Relaxed structures from a DFT study of these cases:
- C on O's site with added F near the interface of amorphous Al2O3 on amorphous InGaZnO4
- C on O's site near the interface of amorphous Al2O3 on amorphous InGaZnO4

They can include metastable forms and reference structures, such as a clean host or a free molecule. Learned potentials proposed many of the starting structures, and made any amorphous part.

A periodic cell (Al52CGa20In20O157Zn20, charge +1, net moment 1 μB), relaxed in r2SCAN:
270
Lattice="11 0 0 0 11 0 0 0 25.6374" pbc="T T T"
O 7.578 9.475 0.226
Ga 8.289 3.744 0.325
O 0.273 9.908 0.253
In 2.572 3.932 0.501
Zn 6.933 0.243 0.655
Zn 3.548 0.515 0.662
O 5.702 7.184 0.655
Ga 5.693 5.297 1.081
O 8.974 5.312 1.113
In 3.575 7.499 1.073
O 1.388 7.707 1.133
In 9.41 9.07 1.061
O 5.859 3.212 1.181
In 10.954 6.128 1.166
O 3.839 5.375 1.318
O 3.096 2.175 1.634
O 9.077 2.64 1.611
Zn 10.979 2.878 1.642
O 3.35 9.79 1.588
O 0.417 0.958 1.752
Zn 1.473 9.626 1.841
O 0.94 4.447 2.176
O 5.832 0.248 2.343
O 9.655 7.524 2.54
O 8.818 10.566 2.492
Ga 5.807 2.081 2.565
O 6.402 5.533 2.869
Zn 8.466 5.788 2.971
Ga 10.391 0.277 3.101
O 4.318 7.679 3.086
Ga 2.856 1.983 3.427
Zn 8.848 2.841 3.51
O 0.422 9.702 3.509
In 4.304 9.855 3.47
O 1.06 6.683 3.7
O 7.164 2.038 3.824
O 4.606 2.644 3.887
Zn 5.009 4.651 3.979
Ga 1.358 4.841 3.965
Ga 10.75 7.954 3.973
In 7.401 10.876 4.137
O 2.929 0.322 4.161
Zn 2.878 7.091 4.234
O 9.373 4.5 4.271
In 6.05 7.282 4.291
O 1.659 2.977 4.36
O 10.121 1.43 4.512
O 6.04 9.351 4.481
O 3.228 5.168 4.565
O 7.957 6.853 4.981
Zn 1.628 10.145 5.036
O 2.976 8.783 5.13
Ga 5.735 2.368 5.491
O 6.196 4.174 5.527
O 8.781 10.018 5.507
Zn 0.118 2.93 5.635
O 10.682 8.086 5.778
O 0.863 4.867 5.891
O 6.629 0.856 5.957
In 8.275 4.948 5.959
O 5.148 6.77 6.169
In 2.81 3.992 6.358
In 9.807 0.494 6.501
O 4.157 2.265 6.575
In 8.688 8.18 6.581
Zn 0.3 6.489 6.725
O 0.885 10.697 6.752
In 3.922 8.234 6.901
O 9.724 2.591 7.042
Zn 2.744 0.882 7.065
O 1.498 2.482 7.154
O 4.193 10.33 7.29
Zn 5.665 5.32 7.421
O 9.412 6.253 7.389
O 1.782 7.605 7.63
In 6.386 10.748 7.657
O 7.429 4.399 7.799
O 7.08 8.74 7.825
Ga 0.903 9.244 7.927
O 4.013 4.453 8.011
O 8.447 0.372 8.147
In 8.061 2.512 8.509
Ga 4.403 2.651 8.538
O 10.201 9.052 8.646
O 6.066 1.812 8.67
In 0.205 3.008 8.735
Zn 8.525 5.499 9.04
O 4.227 8.23 9.019
O 3.328 1.104 9.08
Ga 3.903 10.158 9.175
O 2.024 9.712 9.389
O 6.074 5.97 9.464
Zn 2.405 7.376 9.53
O 10.955 1.106 9.555
O 9.413 3.776 9.667
In 6.321 8.056 9.659
O 5.703 10.279 9.825
O 1.588 3.922 9.975
In 9.376 10.899 9.979
Zn 1.663 0.489 10.079
O 8.475 7.103 10.213
Ga 10.127 7.951 10.161
O 4.443 3.331 10.378
O 0.614 6.932 10.411
Ga 4.845 5.122 10.511
Zn 6.107 1.126 10.558
O 8.051 1.454 10.587
O 3.471 6.367 10.837
Ga 2.771 3.018 11.148
O 9.9 9.416 11.338
In 0.942 5.242 11.579
O 2.13 1.395 11.688
In 9.145 2.816 11.705
Zn 7.956 6.474 12.012
Ga 4.188 7.6 12.007
O 5.998 7.982 11.951
O 3.437 9.36 11.984
O 5.194 1.308 12.203
O 10.929 3.552 12.333
O 5.579 5.234 12.314
O 8.339 4.687 12.384
O 2.598 4.251 12.484
Zn 4.745 10.57 12.677
O 10.042 1.039 12.812
Ga 0.878 1.291 13.029
O 8.388 7.945 13.242
Ga 9.848 9.157 13.181
Ga 2.2 9.114 13.372
Ga 5.761 2.467 13.506
C 5.617 4.495 13.491
O 3.316 7.19 13.549
O 0.523 8.287 13.477
O 7.661 2.423 13.703
Zn 3.619 5.125 13.725
O 0.416 5.639 13.655
Ga 6.685 8.427 13.731
O 1.545 10.788 13.899
Al 8.019 4.192 14.029
O 6.166 10.168 13.981
Al 0.119 3.971 14.121
O 1.025 2.485 14.373
Al 0.527 6.987 14.721
O 9.54 10.059 14.725
In 9.242 1.196 14.809
O 9.509 3.671 14.885
O 7.65 5.652 14.982
O 5.74 7.549 15.136
O 3.114 9.231 15.054
O 5.26 1.574 15.177
Al 5.835 5.584 15.353
Al 3.611 7.53 15.415
Al 6.117 0.031 15.547
O 4.048 5.761 15.569
O 1.912 6.803 15.748
Al 1.985 10.488 15.651
O 3.06 3.478 15.825
O 10.172 7.307 15.764
O 7.724 0.466 16.144
Al 1.424 2.539 16.117
O 0.674 4.293 16.08
Al 2.397 5.098 16.217
Al 8.576 6.595 16.213
Al 9.839 9.058 16.213
O 2.328 1.046 16.304
O 8.134 8.381 16.347
Al 4.591 2.787 16.351
O 0.545 9.697 16.367
O 10.576 1.89 16.548
O 5.849 4.084 16.458
Al 9.833 3.582 16.735
O 5.503 9.796 16.68
Al 6.459 8.221 16.864
O 8.979 5.151 17.2
O 8.082 2.862 17.28
O 6.795 6.395 17.285
O 3.952 7.731 17.318
Al 7.257 4.42 17.52
O 2.778 10.211 17.69
Al 7.859 1.195 17.761
O 4.359 2.007 17.898
Al 4.251 9.375 17.865
O 2.492 5.258 17.953
Al 2.682 1.107 18.145
O 1.575 2.618 18.07
Al 1.043 9.62 18.069
Al 2.748 6.93 18.396
O 10.159 9.125 18.433
O 10.343 3.531 18.538
O 6.469 0.525 18.629
Al 10.885 1.791 18.608
O 1.375 7.992 18.589
O 9.302 0.814 18.713
Al 1.133 4.321 18.723
O 6.633 8.507 18.66
O 0.877 0.223 18.822
O 0.1 5.776 18.906
Al 7.176 6.809 19.109
Al 9.425 5.078 19.193
O 7.424 4.783 19.272
O 8.92 6.889 19.281
Al 10.684 7.467 19.252
Al 5.15 1.55 19.465
Al 9.471 10.306 19.61
O 4.537 9.386 19.656
Al 6.368 9.978 19.793
O 3.382 0.941 19.859
O 3.456 6.766 19.993
O 5.944 6.417 20.342
O 0.441 1.93 20.43
O 1.855 4.259 20.399
O 6.014 2.828 20.451
O 7.995 10.134 20.474
Al 0.951 0.218 20.711
Al 6.163 4.651 20.777
Al 4.839 7.786 20.771
O 2.074 9.805 20.849
O 5.588 0.383 20.878
O 9.733 4.759 20.925
Al 3.761 10.527 20.942
O 0.093 7.524 20.985
Al 2.94 5.49 21.098
O 10.433 10.365 21.051
Al 1.264 2.995 21.505
O 6.192 8.8 21.462
O 4.374 4.58 21.64
Al 6.61 1.684 21.823
Al 0.027 5.822 21.791
Al 1.659 8.204 21.775
O 3.597 8.262 22.026
Al 7.595 9.625 22.126
O 1.79 6.302 22.165
O 8.279 2.354 22.256
O 7.191 4.866 22.298
Al 8.887 4.213 22.398
O 0.975 0.499 22.523
O 2.671 2.473 22.519
O 0.357 3.961 22.637
O 3.865 10.962 22.75
Al 4.139 3.374 22.921
Al 10.594 10.252 22.861
O 6.995 0.11 23
O 9.058 9.085 22.984
O 5.61 2.406 23.127
O 9.774 5.958 23.084
Al 2.451 0.859 23.307
O 0.764 8.884 23.275
O 5.024 6.45 23.595
Al 4.14 7.918 23.645
Al 6.576 5.761 23.711
Al 5.351 10.839 23.73
Al 9.269 7.473 23.767
Al 8.707 1.731 23.88
O 9.994 0.53 24.191
O 9.3 3.551 24.233
O 7.574 7.17 24.197
Al 0.088 3.928 24.345
O 5.356 9.135 24.253
O 4.059 3.477 24.69
O 2.821 8.049 24.77
O 2.136 0.516 24.963
Al 5.712 2.648 25.023
Al 1.038 8.398 25.012
O 6.686 4.608 25.102
O 5.194 0.811 25.224
O 7.497 1.947 25.182
O 0.997 5.141 25.214
O 10.266 7.662 25.228
Al 6.553 8.225 25.203
O 0.582 2.566 25.35
Al 0.436 0.735 25.511

A periodic cell (Al52CGa20In20O157Zn20, charge +2), relaxed in r2SCAN:
270
Lattice="11 0 0 0 11 0 0 0 25.6374" pbc="T T T"
O 7.572 9.482 0.233
Ga 8.294 3.753 0.314
O 0.273 9.918 0.251
In 2.579 3.95 0.498
Zn 6.949 0.255 0.68
Zn 3.552 0.534 0.675
O 5.699 7.19 0.653
In 9.409 9.087 1.05
Ga 5.697 5.306 1.068
O 8.975 5.324 1.1
In 3.578 7.511 1.076
O 1.393 7.718 1.141
O 5.867 3.233 1.182
In 10.95 6.145 1.158
O 3.844 5.382 1.34
O 3.111 2.2 1.648
O 9.086 2.654 1.605
Zn 10.987 2.903 1.633
O 3.34 9.824 1.617
O 0.424 0.981 1.748
Zn 1.465 9.638 1.837
O 0.935 4.476 2.184
O 5.832 0.283 2.371
O 9.645 7.549 2.541
O 8.791 10.605 2.466
Ga 5.783 2.117 2.572
O 6.404 5.562 2.862
Zn 8.461 5.817 2.947
Ga 10.365 0.313 3.071
O 4.304 7.707 3.088
Ga 2.848 2.018 3.434
Zn 8.837 2.881 3.488
O 0.396 9.739 3.496
In 4.28 9.887 3.496
O 1.043 6.722 3.736
O 7.145 2.103 3.838
O 4.596 2.693 3.906
Zn 4.983 4.702 3.943
Ga 1.336 4.881 3.967
Ga 10.73 7.996 3.975
In 7.369 10.916 4.116
O 2.941 0.384 4.226
O 9.389 4.535 4.248
Zn 2.869 7.13 4.245
In 6.052 7.324 4.259
O 1.659 3.018 4.372
O 10.107 1.471 4.484
O 6.022 9.386 4.496
O 3.213 5.204 4.578
O 7.949 6.886 4.977
Zn 1.597 10.196 5.01
O 2.946 8.835 5.126
Ga 5.762 2.43 5.476
O 6.188 4.247 5.518
O 8.746 10.053 5.478
Zn 0.114 2.953 5.617
O 10.667 8.154 5.788
O 0.847 4.894 5.906
In 8.313 4.984 5.938
O 6.615 0.902 5.96
O 5.11 6.839 6.121
In 2.791 4.024 6.342
In 9.767 0.543 6.447
O 4.189 2.365 6.623
In 8.657 8.221 6.561
Zn 0.299 6.536 6.705
O 0.837 10.766 6.718
In 3.891 8.285 6.9
Zn 2.761 0.905 7.032
O 9.737 2.635 7.03
O 1.526 2.502 7.15
Zn 5.722 5.384 7.277
O 4.184 10.382 7.292
O 9.415 6.301 7.364
O 1.747 7.664 7.603
In 6.387 10.765 7.645
O 7.439 4.436 7.777
O 7.07 8.764 7.832
Ga 0.832 9.285 7.836
O 4.013 4.57 8.015
O 8.447 0.422 8.117
Ga 4.425 2.606 8.546
In 8.067 2.554 8.496
O 10.156 9.109 8.632
O 6.09 1.81 8.692
In 0.226 3.066 8.71
Zn 8.552 5.538 8.991
O 4.176 8.282 9.019
O 3.314 1.109 9.091
Ga 3.896 10.197 9.19
O 1.962 9.749 9.329
O 5.936 6.039 9.357
O 10.938 1.217 9.649
O 9.432 3.84 9.626
Zn 2.256 7.64 9.568
In 6.28 8.075 9.67
Ga 4.363 5.227 9.796
O 5.716 10.284 9.827
O 1.614 4.024 9.918
In 9.38 10.933 9.929
Zn 1.635 0.496 10.084
Ga 10.067 8.001 10.14
O 8.435 7.1 10.199
O 4.399 3.419 10.291
O 0.545 7.004 10.427
Zn 6.182 1.13 10.576
O 8.105 1.513 10.579
O 3.266 6.394 10.746
Ga 2.74 3.046 11.078
O 9.818 9.454 11.327
In 9.259 2.889 11.612
In 1.108 5.369 11.612
O 2.11 1.429 11.677
O 3.421 9.364 11.868
Zn 8.143 6.42 12.003
Ga 4.092 7.527 11.979
O 5.912 7.914 11.964
O 5.285 1.189 12.211
O 10.991 3.655 12.295
O 2.708 4.272 12.437
O 8.197 4.605 12.389
O 5.271 5.266 12.428
Zn 4.846 10.421 12.574
O 10.035 1.189 12.893
Ga 0.888 1.285 13.051
O 8.384 7.885 13.229
Ga 9.839 9.118 13.16
Ga 2.258 9.118 13.366
C 5.478 4.873 13.496
O 3.178 7.345 13.513
O 0.522 8.329 13.457
O 0.433 5.679 13.639
Ga 5.567 2.295 13.668
Ga 6.662 8.346 13.715
O 7.425 2.494 13.919
Zn 3.365 3.368 13.928
O 1.55 10.794 13.911
O 6.2 10.1 13.996
Al 0.177 4.006 14.092
Al 8.047 4.144 14.072
O 1.281 2.587 14.292
Al 0.576 7.025 14.693
O 9.505 10.041 14.679
In 9.162 1.175 14.827
O 9.565 3.66 14.829
O 7.586 5.589 14.988
O 3.136 9.254 15.096
O 5.743 7.55 15.167
Al 3.599 7.498 15.349
O 5.239 1.401 15.39
O 4.061 5.74 15.518
Al 5.816 5.675 15.632
Al 6.144 10.906 15.596
O 10.175 7.293 15.7
Al 1.981 10.468 15.675
O 1.915 6.82 15.768
O 3.111 3.43 15.892
O 0.721 4.278 16.031
Al 1.391 2.512 16.146
O 7.756 0.356 16.192
Al 2.456 5.126 16.167
Al 8.605 6.557 16.157
Al 9.825 9.041 16.157
O 2.302 1.033 16.328
O 10.592 1.886 16.435
O 8.144 8.321 16.358
O 0.511 9.692 16.376
Al 4.642 2.709 16.47
O 5.843 4.042 16.531
Al 9.843 3.553 16.708
O 5.518 9.736 16.747
Al 6.471 8.201 16.908
O 8.108 2.797 17.232
O 8.967 5.117 17.158
O 6.723 6.348 17.269
O 3.955 7.691 17.32
Al 7.291 4.338 17.54
O 2.752 10.187 17.706
Al 7.862 1.146 17.783
O 2.506 5.231 17.921
Al 4.214 9.331 17.868
O 4.304 1.997 18.007
O 1.548 2.599 18.08
Al 1.012 9.594 18.087
Al 2.648 1.064 18.191
Al 2.748 6.903 18.385
O 10.33 3.504 18.512
O 10.169 9.104 18.49
O 1.371 7.961 18.586
O 6.46 0.513 18.65
O 9.319 0.804 18.724
Al 10.888 1.787 18.689
Al 1.16 4.313 18.714
O 6.68 8.458 18.692
O 0.878 0.216 18.838
O 0.106 5.744 18.898
Al 7.184 6.759 19.123
Al 9.441 5.044 19.21
O 7.446 4.737 19.27
O 8.928 6.837 19.266
Al 10.688 7.439 19.26
Al 5.124 1.503 19.528
Al 9.476 10.293 19.64
O 4.546 9.348 19.652
Al 6.371 9.943 19.805
O 3.34 0.879 19.922
O 3.461 6.742 19.989
O 5.946 6.369 20.338
O 1.873 4.243 20.391
O 0.445 1.922 20.463
O 6.011 2.794 20.476
O 7.993 10.142 20.491
Al 0.975 0.2 20.733
Al 6.151 4.612 20.795
Al 4.853 7.753 20.764
O 2.051 9.754 20.849
O 5.582 0.34 20.905
O 9.746 4.723 20.938
O 0.084 7.485 20.994
Al 3.749 10.443 20.982
Al 2.95 5.476 21.101
O 10.438 10.373 21.073
Al 1.289 2.993 21.517
O 6.213 8.761 21.459
O 4.38 4.561 21.648
Al 6.616 1.652 21.843
Al 0.04 5.794 21.813
Al 1.648 8.178 21.777
O 3.617 8.281 22.013
Al 7.596 9.611 22.138
O 1.81 6.298 22.169
O 8.278 2.342 22.265
O 7.188 4.854 22.302
Al 8.876 4.199 22.404
O 0.996 0.476 22.539
O 2.684 2.462 22.532
O 0.404 3.98 22.644
O 3.866 10.938 22.778
Al 4.148 3.362 22.933
Al 10.601 10.245 22.874
O 7.001 0.098 23.016
O 9.064 9.081 22.995
O 5.611 2.384 23.142
O 9.777 5.942 23.095
Al 2.466 0.853 23.323
O 0.762 8.866 23.279
O 5.023 6.454 23.582
Al 4.146 7.928 23.64
Al 6.576 5.767 23.705
Al 9.276 7.465 23.77
Al 5.357 10.842 23.752
Al 8.714 1.727 23.887
O 10.005 0.534 24.199
O 9.312 3.548 24.226
O 7.577 7.17 24.198
Al 0.097 3.945 24.345
O 5.364 9.134 24.256
O 4.07 3.483 24.7
O 2.83 8.059 24.774
O 2.144 0.528 24.98
Al 5.72 2.648 25.031
Al 1.045 8.401 25.015
O 6.692 4.614 25.096
O 5.205 0.813 25.249
O 7.505 1.954 25.189
O 1.005 5.157 25.218
O 10.27 7.665 25.234
Al 6.559 8.228 25.204
O 0.595 2.584 25.35
Al 0.442 0.749 25.51

A periodic cell (Al52CGa20In20O157Zn20, charge +2), relaxed in r2SCAN:
270
Lattice="11 0 0 0 11 0 0 0 25.6374" pbc="T T T"
O 7.566 9.482 0.234
O 0.267 9.918 0.25
Ga 8.288 3.752 0.314
In 2.572 3.95 0.499
Zn 6.939 0.255 0.679
Zn 3.54 0.537 0.673
O 5.693 7.188 0.652
Ga 5.69 5.305 1.072
O 8.969 5.324 1.098
In 3.571 7.512 1.077
O 1.387 7.718 1.141
In 9.403 9.087 1.052
O 5.858 3.232 1.184
In 10.945 6.144 1.159
O 3.837 5.383 1.338
O 3.102 2.201 1.65
O 9.078 2.655 1.607
Zn 10.98 2.901 1.633
O 3.336 9.825 1.613
O 0.418 0.98 1.746
Zn 1.46 9.641 1.835
O 0.929 4.474 2.187
O 5.83 0.285 2.372
O 9.643 7.546 2.542
O 8.789 10.603 2.469
Ga 5.783 2.119 2.575
O 6.4 5.561 2.864
Zn 8.458 5.815 2.946
Ga 10.363 0.312 3.072
O 4.301 7.708 3.088
Ga 2.848 2.019 3.437
Zn 8.838 2.88 3.493
O 0.396 9.739 3.495
In 4.278 9.887 3.493
O 1.046 6.723 3.738
O 7.144 2.103 3.842
O 4.595 2.692 3.911
Zn 4.987 4.7 3.953
Ga 1.336 4.881 3.969
Ga 10.731 7.995 3.973
In 7.367 10.917 4.119
O 2.94 0.382 4.222
O 9.385 4.539 4.249
Zn 2.872 7.13 4.253
In 6.048 7.326 4.26
O 1.661 3.017 4.381
O 10.107 1.475 4.482
O 6.02 9.388 4.495
O 3.214 5.203 4.575
O 7.944 6.889 4.983
Zn 1.597 10.193 5.01
O 2.95 8.836 5.131
Ga 5.762 2.426 5.484
O 6.186 4.245 5.53
O 8.749 10.054 5.477
Zn 0.117 2.957 5.633
O 10.669 8.16 5.785
O 0.852 4.896 5.907
In 8.312 4.987 5.941
O 6.625 0.902 5.968
O 5.103 6.837 6.119
In 2.799 4.017 6.334
In 9.764 0.547 6.444
O 4.189 2.354 6.625
In 8.658 8.226 6.561
Zn 0.305 6.542 6.697
O 0.842 10.775 6.716
In 3.899 8.289 6.907
Zn 2.763 0.901 7.037
O 9.751 2.626 7.04
O 1.533 2.508 7.165
Zn 5.725 5.388 7.286
O 4.192 10.379 7.299
O 9.423 6.309 7.362
O 1.749 7.672 7.599
In 6.389 10.774 7.661
O 7.454 4.437 7.785
O 7.073 8.77 7.838
Ga 0.837 9.296 7.834
O 4.01 4.552 8.014
O 8.454 0.422 8.123
In 8.079 2.555 8.501
Ga 4.417 2.602 8.558
O 10.16 9.116 8.627
O 6.091 1.818 8.7
In 0.265 3.068 8.74
Zn 8.586 5.531 8.988
O 4.172 8.291 9.036
O 3.314 1.1 9.091
Ga 3.896 10.201 9.199
O 5.907 6.052 9.311
O 1.954 9.757 9.332
O 9.464 3.839 9.619
Zn 2.243 7.641 9.558
O 10.938 1.235 9.705
In 6.286 8.072 9.671
Ga 4.348 5.22 9.786
O 5.719 10.293 9.841
In 9.381 10.935 9.937
O 1.666 4.004 9.966
Zn 1.646 0.507 10.108
Ga 10.078 8.002 10.126
O 8.447 7.093 10.197
O 4.403 3.416 10.305
O 0.544 6.993 10.428
Zn 6.179 1.144 10.593
O 8.103 1.522 10.577
O 3.256 6.393 10.735
Ga 2.782 3.043 11.18
O 9.804 9.443 11.324
In 9.331 2.847 11.597
In 1.141 5.362 11.622
O 2.145 1.412 11.707
Ga 4.07 7.57 11.928
O 3.398 9.393 11.851
Zn 8.301 6.433 12.017
O 5.883 7.948 11.964
O 5.512 5.233 12.097
O 5.253 1.211 12.221
O 0.065 3.607 12.277
O 8.406 4.623 12.386
O 2.746 4.299 12.51
Zn 4.836 10.433 12.571
O 10.036 1.143 12.871
C 5.996 4.704 13.002
Ga 0.901 1.291 13.064
Ga 9.837 9.142 13.16
O 8.377 7.891 13.252
O 0.514 8.322 13.446
Ga 2.245 9.127 13.354
O 3.176 7.347 13.47
O 0.389 5.665 13.621
Ga 5.571 2.284 13.691
Ga 6.637 8.332 13.712
O 7.444 2.455 13.897
O 1.542 10.781 13.918
Zn 3.801 3.915 13.996
Al 7.956 4.158 14.03
O 6.177 10.088 13.999
Al 0.129 3.986 14.077
O 1.119 2.542 14.347
Al 0.578 7.009 14.667
O 9.503 10.043 14.689
In 9.159 1.191 14.816
O 9.503 3.693 14.835
O 7.495 5.584 15.023
O 3.135 9.233 15.084
O 5.715 7.564 15.2
O 4.1 5.657 15.34
Al 3.618 7.479 15.289
O 5.223 1.395 15.395
Al 6.132 10.902 15.595
O 1.947 6.776 15.711
O 10.187 7.273 15.69
Al 1.985 10.454 15.677
Al 5.808 5.739 15.82
O 3.088 3.429 15.855
Al 1.373 2.499 16.125
O 0.684 4.281 16.058
Al 8.617 6.537 16.127
Al 9.834 9.028 16.148
O 7.745 0.343 16.184
Al 2.408 5.091 16.156
O 2.29 1.022 16.333
O 8.158 8.294 16.354
O 0.515 9.666 16.372
O 10.557 1.88 16.48
Al 4.603 2.703 16.467
O 5.794 4.065 16.624
Al 9.829 3.561 16.7
O 5.513 9.736 16.761
Al 6.503 8.238 16.938
O 8.088 2.777 17.239
O 8.924 5.117 17.165
O 6.671 6.387 17.331
O 3.949 7.646 17.291
Al 7.285 4.292 17.589
O 2.746 10.164 17.693
Al 7.852 1.124 17.779
O 2.509 5.221 17.902
Al 4.199 9.296 17.855
O 4.282 1.986 18.004
O 1.537 2.597 18.069
Al 1.007 9.583 18.085
Al 2.629 1.054 18.187
Al 2.743 6.886 18.384
O 10.308 3.507 18.513
O 10.167 9.093 18.495
O 1.37 7.946 18.575
O 6.448 0.511 18.654
O 9.306 0.784 18.723
Al 10.867 1.779 18.651
Al 1.147 4.302 18.7
O 6.714 8.485 18.712
O 0.874 0.211 18.822
O 0.1 5.74 18.884
Al 7.186 6.773 19.149
Al 9.44 5.04 19.223
O 7.445 4.732 19.298
O 8.927 6.831 19.287
Al 10.686 7.431 19.262
Al 5.106 1.498 19.524
O 4.539 9.329 19.642
Al 9.464 10.282 19.644
Al 6.362 9.953 19.814
O 3.323 0.866 19.919
O 3.455 6.733 19.987
O 5.94 6.373 20.348
O 0.434 1.917 20.444
O 1.862 4.243 20.382
O 5.995 2.79 20.474
O 7.984 10.157 20.508
Al 0.967 0.199 20.719
Al 6.141 4.61 20.803
Al 4.844 7.751 20.77
O 2.039 9.745 20.84
O 5.563 0.336 20.904
O 9.748 4.719 20.947
O 0.086 7.474 20.994
Al 3.736 10.432 20.978
Al 2.941 5.469 21.101
O 10.437 10.362 21.068
Al 1.276 2.986 21.504
O 6.203 8.764 21.463
O 4.372 4.559 21.649
Al 6.603 1.649 21.841
Al 0.04 5.787 21.823
Al 1.641 8.176 21.778
O 3.608 8.283 22.012
Al 7.586 9.612 22.147
O 1.809 6.294 22.175
O 8.266 2.341 22.264
O 7.18 4.854 22.306
Al 8.866 4.196 22.406
O 0.988 0.477 22.527
O 2.676 2.459 22.521
O 0.408 3.977 22.644
O 3.854 10.932 22.776
Al 4.136 3.358 22.932
Al 10.595 10.245 22.869
O 6.987 0.099 23.019
O 9.057 9.08 22.996
O 5.601 2.382 23.142
O 9.774 5.941 23.101
Al 2.455 0.852 23.316
O 0.756 8.865 23.278
O 5.016 6.456 23.578
Al 4.138 7.929 23.64
Al 6.567 5.767 23.708
Al 9.27 7.465 23.772
Al 5.343 10.841 23.753
Al 8.705 1.726 23.885
O 9.998 0.534 24.194
O 9.306 3.545 24.222
O 7.57 7.171 24.198
Al 0.091 3.943 24.343
O 5.356 9.134 24.258
O 4.06 3.481 24.698
O 2.822 8.059 24.774
O 2.135 0.53 24.974
Al 5.711 2.648 25.031
Al 1.038 8.401 25.015
O 6.683 4.614 25.097
O 5.195 0.813 25.249
O 7.497 1.954 25.189
O 0.998 5.155 25.219
O 10.263 7.666 25.235
Al 6.552 8.229 25.206
O 0.586 2.583 25.351
Al 0.433 0.749 25.508
